Relaxed crystal structures

BaCaPd2O5 (P4/nbm), relaxed in r2SCAN:
{"group": "P4/nbm", "origin": 2, "cell": {"a": 5.608, "c": 7.753}, "sites": [["Ba", "2c", 0.75, 0.25, 0], ["Ca", "2d", 0.75, 0.25, 0.5], ["Pd", "4g", 0.25, 0.25, 0.2703], ["O", "2a", 0.25, 0.25, 0], ["O", "8m", 0.0343, 0.9657, 0.3022]]}

BaCaPd2O5 (P21/m), relaxed in r2SCAN:
{"group": "P2_1/m", "cell": {"a": 5.642, "b": 7.818, "c": 5.523, "beta": 89.49}, "sites": [["Ba", "2e", 0.0234, 0.25, 1.0331], ["Ca", "2e", 0.5348, 0.25, 0.537], ["Pd", "2b", 0.5, 0, 0], ["Pd", "2c", 0, 0, 0.5], ["O", "2e", 0.5045, 0.25, 0.1179], ["O", "4f", 0.282, 0.0524, 0.7133], ["O", "4f", 0.7706, 0.0582, 0.7677]]}

BaCaPd2O5 (Cmcm), relaxed in r2SCAN:
{"group": "Cmcm", "cell": {"a": 5.751, "b": 16.146, "c": 5.532}, "sites": [["Ba", "4c", 0, 0.6076, 0.25], ["Ca", "4c", 0, 0.8278, 0.25], ["Pd", "4a", 0, 0, 0], ["Pd", "4c", 0, 0.2517, 0.25], ["O", "4c", 0, 0.0931, 0.25], ["O", "8g", 0.2262, 0.954, 0.25], ["O", "8d", 0.25, 0.25, 0]]}

BaCaPd2O5 (R3), relaxed in r2SCAN:
{"group": "R3", "cell": {"a": 5.964, "c": 40.024}, "sites": [["Ba", "3a", 0, 0, 0.3333], ["Ba", "3a", 0, 0, 0.0499], ["Ba", "3a", 0, 0, 0.9486], ["Ca", "3a", 0, 0, 0.7718], ["Ca", "3a", 0, 0, 0.43], ["Ca", "3a", 0, 0, 0.2457], ["Pd", "3a", 0, 0, 0.7032], ["Pd", "3a", 0, 0, 0.6359], ["Pd", "3a", 0, 0, 0.8426], ["Pd", "9b", 0.1659, 0.3318, 0.1738], ["O", "9b", 0.8396, 0.6327, 0.0039], ["O", "9b", 0.478, 0.0193, 0.0667], ["O", "9b", 0.4721, 0.0086, 0.9445], ["O", "9b", 0.4996, -0.0011, 0.1468], ["O", "9b", 0.8365, 0.6725, 0.2006]]}

BaCaPd2O5 (P-1), relaxed in r2SCAN:
{"group": "P-1", "cell": {"a": 5.363, "b": 10.409, "c": 5.384, "alpha": 81.63, "beta": 108.94, "gamma": 88}, "sites": [["Ba", "2i", 0.5556, 0.1698, 0.3473], ["Ca", "2i", 0.2571, 0.3982, 0.55], ["Pd", "2i", 0.9125, 0.1357, 0.0197], ["Pd", "2i", 0.7682, 0.4223, 0.0176], ["O", "2i", 0.2133, 0.9986, 0.2149], ["O", "2i", 0.0151, 0.2711, 0.2673], ["O", "2i", 0.5973, 0.271, 0.8441], ["O", "2i", 0.99, 0.5575, 0.2006], ["O", "2i", 0.4856, 0.5641, 0.7623]]}

BaCaPd2O5 (P21), relaxed in r2SCAN:
{"group": "P2_1", "cell": {"a": 5.689, "b": 5.458, "c": 8.736, "beta": 107.98}, "sites": [["Ba", "2a", 0.0971, 0, 0.2058], ["Ca", "2a", 0.3337, 0.9999, 0.6571], ["Pd", "2a", 0.2495, 0.5045, 0.4975], ["Pd", "2a", 0.4989, 0.3569, 0.996], ["O", "2a", 0.027, 0.2111, 0.4696], ["O", "2a", 0.2303, 0.107, 0.9034], ["O", "2a", 0.3156, 0.603, 0.0903], ["O", "2a", 0.4237, 0.6216, 0.8196], ["O", "2a", 0.4426, 0.7951, 0.4557]]}

BaCaPd2O5 (P21), relaxed in r2SCAN:
{"group": "P2_1", "cell": {"a": 5.68, "b": 5.431, "c": 33.385, "beta": 89.54}, "sites": [["Ba", "2a", 0.263, 0.5008, 0.2258], ["Ba", "2a", 0.2588, 0.0017, 0.3271], ["Ba", "2a", 0.7556, 0.5004, 0.3767], ["Ba", "2a", 0.7512, 0, 0.4754], ["Ca", "2a", 0.7493, 0.0102, 0.9905], ["Ca", "2a", 0.7482, 0.0096, 0.0923], ["Ca", "2a", 0.2511, 0.5081, 0.112], ["Ca", "2a", 0.7588, 0.0042, 0.1931], ["Pd", "2a", 0.75, 0.5108, 0.0507], ["Pd", "2a", 0.249, 0.0106, 0.0514], ["Pd", "2a", 0.7518, 0.509, 0.1512], ["Pd", "2a", 0.2507, 0.0088, 0.1524], ["Pd", "2a", 0.7623, 0.3578, 0.2776], ["Pd", "2a", 0.7614, 0.8566, 0.2786], ["Pd", "2a", 0.2535, 0.3569, 0.4259], ["Pd", "2a", 0.2535, 0.8569, 0.4259], ["O", "2a", 0.5401, 0.2169, 0.0411], ["O", "2a", 0.4585, 0.7167, 0.061], ["O", "2a", 0.9597, 0.8046, 0.0403], ["O", "2a", 0.0395, 0.3047, 0.0615], ["O", "2a", 0.5452, 0.2112, 0.1445], ["O", "2a", 0.462, 0.7183, 0.162], ["O", "2a", 0.9623, 0.8032, 0.1415], ["O", "2a", 0.038, 0.2993, 0.1631], ["O", "2a", 0.5358, 0.1085, 0.2543], ["O", "2a", 0.9904, 0.1051, 0.2551], ["O", "2a", 0.7694, 0.6161, 0.233], ["O", "2a", 0.5327, 0.6071, 0.3002], ["O", "2a", 0.9862, 0.6083, 0.3009], ["O", "2a", 0.7561, 0.1149, 0.3228], ["O", "2a", 0.027, 0.1089, 0.4034], ["O", "2a", 0.4825, 0.1089, 0.4035], ["O", "2a", 0.256, 0.6095, 0.3811], ["O", "2a", 0.0246, 0.609, 0.4484], ["O", "2a", 0.48, 0.609, 0.4484], ["O", "2a", 0.2511, 0.1093, 0.4707]]}

BaCaPd2O5 (P21), relaxed in r2SCAN:
{"group": "P2_1", "cell": {"a": 5.763, "b": 5.516, "c": 8.626, "beta": 79.33}, "sites": [["Ba", "2a", 0.4478, 0, 0.1731], ["Ca", "2a", -0.0017, 0.4825, 0.3651], ["Pd", "2a", -0.0008, 0.364, -0.0019], ["Pd", "2a", 0.4952, 0.4903, 0.4907], ["O", "2a", 0.8054, 0.1094, 0.9067], ["O", "2a", 0.2468, 0.1158, 0.9099], ["O", "2a", 0.9523, 0.125, 0.1757], ["O", "2a", 0.7281, 0.2472, 0.5555], ["O", "2a", 0.2666, 0.2339, 0.4531]]}

BaCaPd2O5 (P-1), relaxed in r2SCAN:
{"group": "P-1", "cell": {"a": 5.649, "b": 5.349, "c": 8.954, "alpha": 78.51, "beta": 93.94, "gamma": 89}, "sites": [["Ba", "2i", 0.52, 0.0604, 0.2221], ["Ca", "2i", 0.0377, 0.5516, 0.3161], ["Pd", "1a", 0, 0, 0], ["Pd", "1c", 0, 0.5, 0], ["Pd", "1b", 0, 0, 0.5], ["Pd", "1h", 0.5, 0.5, 0.5], ["O", "2i", 0.0151, 0.1963, 0.1745], ["O", "2i", 0.2382, 0.7163, 0.0904], ["O", "2i", 0.7793, 0.7267, 0.0869], ["O", "2i", 0.2121, 0.285, 0.5461], ["O", "2i", 0.7226, 0.1908, 0.567]]}

BaCaPd2O5 (Aem2), relaxed in r2SCAN:
{"group": "Aem2", "cell": {"a": 7.754, "b": 7.905, "c": 7.944}, "sites": [["Ba", "4c", 0.0071, 0.25, 0], ["Ca", "4c", 0.4936, 0.25, 0.4826], ["Pd", "8d", 0.2715, 0.0008, 0.7437], ["O", "4a", 0, 0, 0.2467], ["O", "4c", 0.2716, 0.25, 0.2902], ["O", "4c", 0.3231, 0.25, 0.7188], ["O", "8d", 0.3054, 0.0346, 0.9949]]}

SrCaPd2O5 (P-1), relaxed in r2SCAN:
{"group": "P-1", "cell": {"a": 5.309, "b": 10.105, "c": 5.32, "alpha": 78.19, "beta": 109.18, "gamma": 91.06}, "sites": [["Sr", "2i", 0.542, 0.1708, 0.3568], ["Ca", "2i", 0.2496, 0.3918, 0.5599], ["Pd", "2i", 0.8992, 0.1279, 0.0374], ["Pd", "2i", 0.7623, 0.419, 0.025], ["O", "2i", 0.222, 0.9981, 0.2227], ["O", "2i", -0.0037, 0.2595, 0.292], ["O", "2i", 0.5776, 0.2593, 0.87], ["O", "2i", 0.9939, 0.56, 0.196], ["O", "2i", 0.4897, 0.5693, 0.7528]]}

SrCaPd2O5 (P21212), relaxed in r2SCAN:
{"group": "P2_12_12", "cell": {"a": 5.449, "b": 5.651, "c": 33.523}, "sites": [["Sr", "2a", 0, 0, 0.0243], ["Sr", "2a", 0, 0, 0.7238], ["Sr", "2b", 0, 0.5, 0.1724], ["Sr", "2b", 0, 0.5, 0.8774], ["Ca", "2a", 0, 0, 0.3096], ["Ca", "2a", 0, 0, 0.4087], ["Ca", "2a", 0, 0, 0.5099], ["Ca", "2a", 0, 0, 0.6126], ["Pd", "2a", 0, 0, 0.2204], ["Pd", "2a", 0, 0, 0.9262], ["Pd", "2b", 0, 0.5, 0.0738], ["Pd", "2b", 0, 0.5, 0.3469], ["Pd", "2b", 0, 0.5, 0.4487], ["Pd", "2b", 0, 0.5, 0.5506], ["Pd", "2b", 0, 0.5, 0.6518], ["Pd", "2b", 0, 0.5, 0.7791], ["O", "4c", 0.2064, 0.7906, 0.4597], ["O", "4c", 0.2062, 0.791, 0.5616], ["O", "4c", 0.2073, 0.7888, 0.3586], ["O", "4c", 0.2074, 0.7899, 0.6643], ["O", "4c", 0.2491, 0.3704, 0.8179], ["O", "4c", 0.2489, 0.7647, 0.7782], ["O", "4c", 0.2492, 0.863, 0.2589], ["O", "4c", 0.2496, 0.3694, 0.1125], ["O", "4c", 0.2499, 0.764, 0.0737], ["O", "4c", 0.2498, 0.8687, 0.9648]]}

BaCaPd2O5 (P21212), relaxed in r2SCAN:
{"group": "P2_12_12", "cell": {"a": 5.481, "b": 5.74, "c": 34.891}, "sites": [["Ba", "2a", 0, 0, 0.0243], ["Ba", "2a", 0, 0, 0.7147], ["Ba", "2b", 0, 0.5, 0.178], ["Ba", "2b", 0, 0.5, 0.8714], ["Ca", "2a", 0, 0, 0.3177], ["Ca", "2a", 0, 0, 0.4126], ["Ca", "2a", 0, 0, 0.5092], ["Ca", "2a", 0, 0, 0.6066], ["Pd", "2a", 0, 0, 0.2293], ["Pd", "2a", 0, 0, 0.9235], ["Pd", "2b", 0, 0.5, 0.0768], ["Pd", "2b", 0, 0.5, 0.3554], ["Pd", "2b", 0, 0.5, 0.4512], ["Pd", "2b", 0, 0.5, 0.548], ["Pd", "2b", 0, 0.5, 0.6435], ["Pd", "2b", 0, 0.5, 0.7701], ["O", "4c", 0.2075, 0.789, 0.4613], ["O", "4c", 0.2074, 0.7893, 0.5582], ["O", "4c", 0.2096, 0.7865, 0.365], ["O", "4c", 0.2153, 0.7819, 0.6545], ["O", "4c", 0.2467, 0.3776, 0.8077], ["O", "4c", 0.2493, 0.7594, 0.77], ["O", "4c", 0.2445, 0.8743, 0.2669], ["O", "4c", 0.2489, 0.3774, 0.1141], ["O", "4c", 0.2499, 0.7593, 0.0766], ["O", "4c", 0.2491, 0.8768, 0.9607]]}

BaCaPd2O5 (Cmc21), relaxed in r2SCAN:
{"group": "Cmc2_1", "cell": {"a": 5.625, "b": 23.004, "c": 7.601}, "sites": [["Ba", "4a", 0, 0.0377, 0], ["Ba", "4a", 0, 0.4381, 0.1355], ["Ca", "4a", 0, 0.1689, 0.7777], ["Ca", "4a", 0, 0.2678, 0.4986], ["Pd", "4a", 0, 0.1128, 0.4178], ["Pd", "4a", 0, 0.1916, 0.1618], ["Pd", "4a", 0, 0.3041, 0.8997], ["Pd", "4a", 0, 0.3941, 0.6709], ["O", "4a", 0, 0.0687, 0.6496], ["O", "4a", 0, 0.4558, 0.4923], ["O", "8b", 0.2424, 0.2583, 0.7683], ["O", "8b", 0.2447, 0.1606, 0.5418], ["O", "8b", 0.2496, 0.4381, 0.8064], ["O", "8b", 0.2508, 0.3515, 0.5237]]}
